Relaxed structures: amorphous Ta46Ti31Pb23 oxide

A learned potential made each cell by melting and quenching, and DFT then relaxed it at 0 K.

A cell of the glass, with its volume free (O68Pb8Ta16Ti10), relaxed in r2SCAN+rVV10:
102
Lattice="11.351 0 0 0 11.351 0 0 0 11.351" pbc="T T T"
O 9.664 3.016 0
O 8.186 0.563 0.143
Ta 10.142 1.247 0.052
O 0.753 1.3 0.093
Pb 1.975 7.025 0.182
Pb 9.523 8.662 0.278
O 3.289 0.138 0.378
O 5.548 9.673 0.586
O 10.776 10.572 0.64
Ta 1.333 10.805 0.562
Pb 1.617 3.457 1.242
O 3.837 7.354 1.293
Ta 4.626 10.98 1.618
O 8.226 5.182 1.732
Ti 10.044 5.595 1.723
O 6.121 0.726 1.834
Ta 7.992 0.185 2.096
O 9.611 1.217 2.063
O 8.353 9.726 2.069
O 1.739 10.031 2.216
O 10.284 7.307 2.263
O 11.137 4.318 2.4
O 6.393 7 2.682
O 1.163 1.817 2.782
Ti 4.682 7.584 2.791
O 5.828 4.174 2.884
O 4.351 9.506 2.883
O 3.619 0.504 3.104
O 3.167 3.419 3.113
Ta 7.219 5.401 3.372
O 3.869 6.165 3.74
Pb 10.466 2.572 3.929
O 7.857 0.458 3.953
Pb 9.532 8.652 4.001
Ta 2.688 10.056 4.029
Ta 2.484 1.794 4.09
Ti 4.423 4.253 4.107
O 8.692 4.271 4.189
O 8.464 6.682 4.387
O 2.379 8.291 4.569
O 1.63 0.107 4.768
O 4.442 2.505 5.096
O 6.036 5.265 5.111
O 4.982 8.025 5.09
O 3.962 10.481 5.323
O 1.53 2.799 5.395
O 11.206 4.771 5.44
Ti 9.491 5.455 5.415
O 3.138 4.86 5.537
Ti 3.412 6.87 5.485
O 7.367 9.507 5.661
Ta 8.046 0.014 5.834
O 9.866 11.107 5.838
O 5.966 0.119 6.158
O 7.628 1.922 6.221
O 10.227 7.243 6.202
Ta 5.362 9.542 6.24
Ti 5.541 1.947 6.478
O 1.743 6.588 6.477
Ta 1.515 4.387 6.562
O 8.336 4.882 6.74
Ta 6.275 5.576 7.027
O 4.506 6.487 7.126
O 9.988 2.567 7.216
O 6.232 3.543 7.216
O 3.589 9.045 7.245
O 7.221 7.085 7.281
Ta 0.205 7.228 7.483
Pb 11.342 0.728 7.552
Ta 8.333 3.13 7.66
O 4.451 1.453 7.832
O 0.74 9.053 7.757
O 8.059 11.198 7.845
O 1.432 2.935 7.896
O 0.214 5.265 7.916
Pb 8.529 8.758 7.851
O 6.009 9.354 8.037
O 2.896 4.834 8.11
O 2.275 0.006 8.705
Ta 2.452 9.41 8.658
O 5.8 5.263 8.945
Ta 4.116 6.133 9.143
O 10.571 7.092 9.13
O 7.626 2.181 9.186
O 8.955 4.458 9.178
O 2.577 7.483 9.259
Ti 3.924 0.723 9.391
Ti 2.258 3.645 9.403
Ti 7.767 0.314 9.567
O 9.868 0.611 9.635
Ti 10.578 5.194 9.624
O 3.999 10.022 9.71
O 5.882 0.186 9.847
O 5.183 7.577 9.99
Ta 5.785 9.362 10.027
O 3.284 2.291 10.105
O 7.725 9.626 10.077
O 0.701 4.176 10.231
O 3.314 5.154 10.541
O 1.553 9.46 10.651
Pb 7.547 3.817 10.97
O 10.296 5.861 11.325

A cell of the glass, with its volume free (O69Pb7Ta16Ti11), relaxed in r2SCAN+rVV10:
103
Lattice="11.3683 0 0 0 11.3683 0 0 0 11.3683" pbc="T T T"
Ta 6.99 0.519 0.026
Ta 5.481 7.424 0.112
Pb 9.632 6.069 0.185
O 8.266 10.618 0.732
O 3.158 1.086 0.838
O 0.395 1.837 0.841
O 0.169 4.518 0.871
O 7.23 7.708 0.938
O 5.433 10.803 0.865
Pb 6.871 3.976 1.516
O 6.982 1.668 1.579
O 1.893 6.564 1.589
O 2.793 9.747 1.555
O 2.661 3.615 1.682
Ti 8.236 9.063 1.652
Ti 3.116 7.976 1.917
Ta 1.835 1.883 1.954
O 4.851 7.391 2.002
O 9.904 8.509 1.964
Ta 4.111 11.07 2.162
Ta 1.35 4.943 2.345
O 8.576 4.768 2.783
O 4.695 1.244 3.119
O 2.103 0.417 3.171
Pb 8.65 0.745 3.187
O 11.21 5.63 3.324
O 8.073 9.74 3.348
O 11.065 10.494 3.431
O 0.922 3.018 3.473
O 4.672 9.86 3.483
O 2.83 7.907 3.782
Ta 10.093 8.898 3.921
O 2.414 5.269 4.045
O 9.116 7.237 4.155
Ta 9.468 5.379 4.264
O 5.09 3.372 4.581
O 0.266 8.033 4.555
Ti 4.365 8.425 4.626
Ti 0.912 11.305 4.554
O 6.957 0.355 4.806
Ti 5.313 1.36 4.879
O 9.791 3.488 4.884
Ti 1.146 6.459 4.949
O 4.987 6.549 4.902
O 10.711 1.057 5.006
O 6.352 8.476 5.023
Ti 4.237 4.775 5.216
Ta 0.153 2.713 5.261
O 4.056 0.278 5.491
O 9.309 9.818 5.468
Ti 7.502 9.901 5.533
O 7.93 5.599 5.61
O 1.669 1.424 5.651
O 11.142 5.484 5.797
O 1.677 10.238 5.757
Ta 6.581 6.816 6.158
O 3.02 4.083 6.347
O 2.138 6.893 6.341
O 3.83 8.933 6.265
Pb 7.55 3.237 6.383
O 5.552 5.063 6.712
O 5.632 1.793 6.792
O 7.794 8.233 6.886
Ta 2.839 0.332 6.989
O 0.504 3.278 7.067
Ta 2.067 8.657 7.166
O 6.828 10.488 7.215
O 0.174 8.528 7.426
O 9.36 3.751 7.722
Ti 10.741 4.957 7.762
O 9.811 6.479 7.861
Ta 2.282 3.756 8.046
O 2.635 1.869 8.054
O 6.084 7.048 8.054
O 4.397 11.282 8.137
O 1.997 10.458 8.153
Ta 6.203 0.704 8.28
O 7.783 1.829 8.283
O 1.177 5.315 8.327
O 9.12 9.728 8.614
Ti 5.644 5.272 8.693
Ta 10.17 8.154 8.68
Ta 7.306 8.939 8.746
O 3.958 4.392 8.848
O 2.718 8.093 8.809
O 7.018 4.226 8.876
Ta 8.78 3.131 9.565
O 8.336 7.657 9.661
O 6.96 10.725 9.657
O 10.492 2.177 9.758
O 10.438 4.597 9.816
O 5.747 8.636 10.038
O 5.64 1.405 10.088
O 1.824 3.312 10.059
Pb 3.512 10.018 10.074
O 11.175 7.785 10.191
Pb 1.806 6.558 10.281
O 5.529 5.773 10.632
O 8.269 1.638 10.677
Ti 0.171 3.184 10.783
Pb 4.085 3 10.941
O 8.323 4.137 11.187
O 3.589 7.857 11.325

A cell of the glass, with its volume free (O65Pb8Ta14Ti11), relaxed in r2SCAN+rVV10:
98
Lattice="11.1813 0 0 0 11.1813 0 0 0 11.1813" pbc="T T T"
O 0.251 5.475 0.275
O 10.755 9.526 0.307
Pb 5.373 4.653 0.4
O 1.903 10.874 0.627
Pb 10.647 3.266 0.66
O 3.3 6.152 0.701
O 2.406 2.215 0.859
O 1.657 8.097 1.092
O 7.679 0.862 1.295
O 5.383 2.22 1.279
O 9.388 7.326 1.587
Pb 6.721 9.557 1.598
O 4.265 11.171 2.013
Ta 10.509 8.953 2.077
Ta 3.745 2.023 2.198
Ti 3.174 7.24 2.291
O 9.365 4.479 2.372
Ta 2.539 10.492 2.373
O 5.036 7.349 2.73
O 8.986 9.747 2.717
Ta 6.876 1.8 2.814
O 6.507 3.951 2.763
O 3.652 3.796 2.867
O 0.53 10.328 2.991
Ta 9.677 6.162 3.164
O 2.977 8.928 3.207
O 2.404 0.924 3.434
O 2.466 6.213 3.421
O 11.037 7.615 3.443
O 0.038 2.214 3.666
O 8.406 2.445 3.651
O 7.08 0.191 3.816
O 5.144 2.006 3.818
Ti 5.196 4.047 3.901
Ti 9.947 3.427 4.071
O 10.988 5.103 4.127
O 6.892 8.804 4.141
Ti 0.355 0.538 4.326
O 8.432 6.208 4.54
Ta 5.491 7.615 4.596
O 9.885 0.05 4.826
Ta 8.314 10.048 4.837
O 5.004 5.697 4.867
Pb 1.167 6.641 5.238
O 6.087 3.651 5.53
O 4.224 8.474 5.543
O 9.237 8.497 5.505
O 9.701 3.507 5.841
O 1.358 0.331 5.871
Pb 3.789 0.732 6
O 6.574 6.997 6.225
Pb 7.134 1.547 6.355
Ta 8.645 6.979 6.513
O 7.667 10.436 6.497
Ta 5.912 5.12 6.691
O 10.226 6.065 6.768
O 1.178 8.789 6.975
O 1.304 4.51 7.09
Ti 10.671 4.109 7.294
Ti 1.118 10.439 7.436
O 3.658 2.68 7.457
O 7.736 5.323 7.529
O 4.219 5.361 7.468
Pb 3.3 7.945 7.661
O 3.268 10.425 7.679
O 11.052 2.337 7.808
O 10.509 10.873 7.853
O 5.494 0.774 7.995
O 8.475 2.167 7.999
O 6.19 3.609 8.008
O 8.47 8.086 8.107
Ta 2.727 4.177 8.376
O 5.768 9.189 8.525
Ta 9.995 1.2 8.852
Ti 4.917 2.336 8.886
O 9.766 4.438 8.884
Ti 7.534 9.415 9.039
Ta 7.902 3.819 9.089
O 2.337 5.797 9.33
Ta 4.519 10.478 9.269
O 1.404 10.778 9.343
O 1.772 2.938 9.486
O 8.417 11.122 9.511
O 3.706 1.05 9.842
O 4.17 3.832 9.763
O 0.919 7.895 9.794
O 6.473 2.521 10.078
O 3.414 9.288 10.197
Pb 9.224 6.852 10.335
O 11.166 1.302 10.402
Ti 1.883 1.365 10.442
O 8.881 2.432 10.386
O 7.535 5.092 10.418
O 6.022 10.93 10.526
O 7.658 8.629 10.616
Ti 1.308 9.483 10.621
Ti 7.389 1.04 10.681
Ta 1.659 6.521 10.95

A cell of the glass, with its volume free (O68Pb8Ta16Ti10), relaxed in r2SCAN+rVV10:
102
Lattice="11.4116 0 0 0 11.4116 0 0 0 11.4116" pbc="T T T"
Pb 5.689 9.464 0.07
O 6.431 0.472 0.321
Ta 10.543 0.681 0.27
O 8.967 4.248 0.345
Ta 4.406 1.135 0.365
O 4.334 6.746 0.365
O 7.73 8.634 0.403
O 9.987 10.262 0.723
O 3.185 2.461 0.826
O 0.269 4.143 0.833
O 0.715 1.305 1.058
Ta 10.258 5.344 1.134
O 0.65 7.07 1.219
O 5.153 4.454 1.492
Ti 1.587 3.074 1.621
O 9.232 6.992 1.672
Ta 7.849 1.023 1.826
Ta 8.978 8.937 1.79
O 1.705 10.045 1.754
O 6.828 2.597 1.969
O 2.43 4.79 2.028
Ta 3.875 5.854 2.009
O 9.755 1.153 2.08
O 4.79 0.484 2.19
O 7.725 10.55 2.291
Ta 1.369 8.436 2.434
O 10.776 8.838 2.733
O 3.064 7.503 2.773
O 10.042 4.742 2.962
Ta 5.898 3.829 3.13
Pb 0.669 0.37 3.239
O 1.412 2.586 3.291
O 4.859 5.534 3.688
O 7.484 4.538 3.798
O 8.432 8.822 3.752
O 7.828 1.066 3.864
Ti 4.764 0.598 3.961
O 5.036 2.49 4.14
O 1.11 8.816 4.325
O 3.063 0.254 4.398
Ta 9.117 5.343 4.495
O 10.295 6.841 4.53
O 5.897 10.641 4.532
Ta 7.944 10.727 4.486
Pb 5.613 7.698 4.571
O 9.931 10.621 4.689
Ta 10.488 8.741 4.762
O 7.762 6.471 5.444
O 3.63 8.571 5.747
O 9.781 4.221 5.821
Pb 1.979 6.945 5.824
Pb 1.981 2.612 5.894
O 9.131 8.611 6.261
Pb 2.461 10.572 6.26
O 7.756 10.864 6.374
O 4.899 6.521 6.543
O 0.173 8.422 6.475
O 3.591 1.319 6.929
O 2.937 4.669 6.938
O 6.445 8.55 6.996
Ti 7.921 7.313 7.077
O 0.563 1.328 7.397
O 5.439 3.501 7.381
O 9.844 6.46 7.412
Ti 4.39 8.184 7.462
O 4.531 10.145 7.58
Ta 10.168 4.608 7.708
Ti 5.401 5.249 7.745
Ta 6.413 10.482 7.698
O 10.432 10.517 7.847
O 6.154 0.948 7.925
Ta 10.326 8.679 7.954
O 9.729 2.737 8.108
O 0.561 4.562 8.139
O 7.017 5.973 8.117
O 2.826 7.512 8.112
Ti 4.632 2.064 8.161
Ta 10.583 0.948 8.56
Ta 2.458 4.568 8.707
O 8.613 8.208 8.749
O 8.66 0.583 9.018
O 2.945 2.862 9.061
O 4.243 5.408 9.21
O 9.144 4.817 9.286
O 4.934 8.113 9.409
O 0.112 8.323 9.385
O 6.667 10.378 9.542
Pb 2.038 10.244 9.644
O 7.302 2.829 9.754
Ti 7.123 0.99 9.926
O 5.056 1.628 10.025
Ti 8.997 3.183 10.146
Ti 3.598 7.125 10.131
O 0.03 11.309 10.076
O 1.907 5.854 10.163
O 10.645 2.136 10.272
Pb 7.961 6.645 10.416
Ti 0.692 7.133 10.728
O 10.453 6.359 10.808
O 2.316 8.304 10.83
O 3.447 11.131 11.207
O 8.621 1.383 11.403

A cell of the glass, with its volume free (O68Pb8Ta16Ti10), relaxed in r2SCAN+rVV10:
102
Lattice="11.3993 0 0 0 11.3993 0 0 0 11.3993" pbc="T T T"
O 9.531 10.646 0.493
Ti 6.313 3.033 0.617
O 7.447 4.458 0.552
O 0.387 2.881 0.834
O 4.569 3.774 0.853
Ta 3.279 9.9 0.918
O 4.599 6.414 1.01
Ti 9.053 5.331 1.353
O 10.946 5.806 1.445
Ti 11.062 9.932 1.376
O 1.613 9.934 1.62
O 4.338 0.038 1.735
Pb 9.096 1.29 1.715
Pb 7.536 8.54 1.76
O 10.219 8.574 2.14
O 4.298 8.91 2.14
Pb 2.682 1.802 2.246
O 9.67 3.753 2.161
O 2.139 4.647 2.227
O 7.214 10.998 2.212
O 6.518 2.348 2.302
Ti 3.873 5.413 2.272
Ta 0.204 4.024 2.425
O 11.103 11.394 2.522
O 8.709 6.358 2.75
Ta 5.731 0.25 3.069
O 5.14 4.576 3.402
Ta 10.533 7.024 3.371
O 0.934 7.744 3.471
O 0.483 2.626 3.627
O 3.648 6.67 3.605
O 6.37 7.894 3.564
O 4.47 1.825 3.738
O 11.279 5.299 4
Ta 4.628 8.294 3.97
O 1.996 0.643 4.171
O 9.625 1.321 4.15
Ta 5.809 3.085 4.216
Ta 0.183 0.579 4.327
O 5.322 10.301 4.264
O 6.741 1.198 4.638
O 2.983 9.241 4.713
O 7.696 3.63 4.761
O 9.875 7.645 4.921
Ti 1.301 8.822 4.894
O 0.081 10.209 5.037
Ti 8.425 1.731 5.326
Pb 1.768 5.635 5.461
O 4.921 7.945 5.936
O 5.223 3.164 6.039
O 7.27 6.267 6.147
O 0.048 1.247 6.259
Ta 8.338 4.743 6.273
O 1.045 7.62 6.276
O 8.688 0.377 6.563
O 9.265 2.839 6.64
Pb 5.874 10.809 6.649
Pb 2.123 2.232 6.674
O 9.928 5.523 6.885
O 0.919 4.2 7.165
Pb 10.31 7.992 7.158
Ta 5.862 7.143 7.306
O 4.971 5.396 7.422
O 6.865 8.843 7.622
Ta 10.09 1.127 7.664
O 7.403 4.256 7.783
Ta 5.54 3.667 7.885
O 4.138 0.231 8.029
O 6.505 1.836 8.127
O 10.885 10.876 8.263
Ta 11.001 4.718 8.465
O 3.911 3.037 8.696
O 10.832 2.56 8.804
O 1.791 1.467 8.858
O 11.374 6.51 8.869
O 4.822 7.607 8.875
O 7.287 6.751 8.955
O 8.864 0.633 9.267
O 9.284 4.575 9.475
Ti 7.119 8.711 9.496
Ta 3.566 1.033 9.56
Ta 6.98 0.948 9.702
O 8.859 9.178 9.661
O 6.492 10.558 9.684
O 5.854 4.252 9.886
O 0.686 4.327 10.051
Ti 7.814 5.375 10.094
Ta 10.255 10.484 10.081
O 3.361 5.62 10.285
Ta 0.744 2.384 10.393
O 5.225 1.636 10.547
Ti 3.968 3.988 10.49
O 11.297 0.71 10.699
Ti 4.514 7.268 10.695
O 3.141 11.081 10.769
O 2.664 2.552 10.877
Pb 0.959 6.691 10.94
O 0.063 9.308 10.894
O 6.154 8.155 11.031
O 3.184 8.418 11.075
O 7.61 1.9 11.227
O 8.706 6.448 11.254

A cell of the glass, with its volume free (O68Pb8Ta16Ti10), relaxed in r2SCAN+rVV10:
102
Lattice="11.4824 0 0 0 11.4824 0 0 0 11.4824" pbc="T T T"
Ta 0.189 3.985 0.15
Pb 2.17 7.306 0.144
Ta 3.9 2.84 0.185
O 9.456 10.078 0.301
O 5.641 2.149 0.438
O 0.241 8.468 0.449
O 3.186 1.02 0.847
O 9.907 4.114 0.931
Ta 6.312 6.669 1.604
O 7.462 8.126 1.636
O 7.297 11.099 1.65
O 7.65 5.329 1.735
O 0.367 10.746 1.651
Ta 2.361 11.032 1.74
O 0.421 2.751 1.766
O 3.845 3.718 2
O 4.682 7.698 1.994
Ti 8.351 9.731 1.961
O 10.702 6.932 2.276
Ti 0.072 8.719 2.33
O 2.101 9.017 2.256
O 8.074 2.49 2.416
O 1.764 5.573 2.385
Ta 8.852 4.102 2.531
O 4.017 10.513 2.621
Pb 6.082 1.376 2.681
O 10.049 9.531 2.885
O 1.809 0.67 3.239
O 5.414 5.481 3.184
Ta 3.46 4.978 3.349
Ta 3.791 8.712 3.372
Ta 0.687 2.161 3.483
Ta 0.264 5.958 3.466
O 10.573 4.448 3.626
O 7.802 9.603 3.881
O 1.963 3.638 4.007
O 3.163 6.897 4.023
O 0.555 7.927 4.02
O 10.483 1.611 4.081
O 7.891 4.67 4.211
O 5.256 8.886 4.589
O 6.731 0.367 4.922
O 5.895 2.742 4.907
Ta 6.251 4.628 5.038
O 2.665 9.219 4.97
O 4.005 4.391 5.105
Pb 9.765 8.84 5.148
O 0.862 5.955 5.346
Ta 6.619 9.993 5.291
Ti 1.951 7.613 5.549
O 0.995 1.976 5.553
Ti 2.602 3.074 5.786
O 5.876 6.444 5.789
Ti 10.492 1.273 5.966
O 10.132 11.049 5.997
Ti 5.577 1.314 6.108
O 3.69 1.619 6.136
O 8.943 6.555 6.206
Pb 2.2 11.179 6.508
O 9.051 2.286 6.574
O 7.724 9.325 6.611
Pb 11.118 4.463 6.661
O 3.26 7.069 6.749
O 5.227 10.883 6.65
O 6.916 4.252 6.77
O 0.78 8.478 6.839
O 1.969 3.92 7.171
Ta 5.037 6.912 7.377
O 6.379 1.794 7.612
O 11.33 1.278 7.763
Ta 7.882 3.035 7.953
Ta 8.803 6.436 7.97
O 10.981 6.185 8.161
O 9.081 4.543 8.283
O 5.1 8.575 8.255
Pb 8.993 10.4 8.252
O 4.582 5.45 8.464
O 6.914 6.475 8.502
Ta 0.19 7.952 8.533
Ti 5.193 10.368 8.531
O 3.229 10.966 8.538
O 9.558 8.109 8.613
O 6.88 10.708 8.916
O 8.857 1.823 9.224
Pb 2.373 4.823 9.247
Ti 10.681 1.769 9.338
O 1.728 7.378 9.354
O 11.461 9.628 9.492
O 6.903 3.761 9.574
O 11.303 3.414 9.846
Ti 5.903 5.18 9.838
O 3.485 1.939 9.946
Ti 3.255 0.157 10.258
O 4.907 10.987 10.42
O 11.194 0.662 10.666
O 4.458 4.433 10.743
Pb 7.104 0.649 10.932
O 0.533 5.74 11.329
O 6.067 6.409 11.281
Ta 11.25 10.316 11.298
O 2.045 10.51 11.29
O 2.042 3.52 11.468
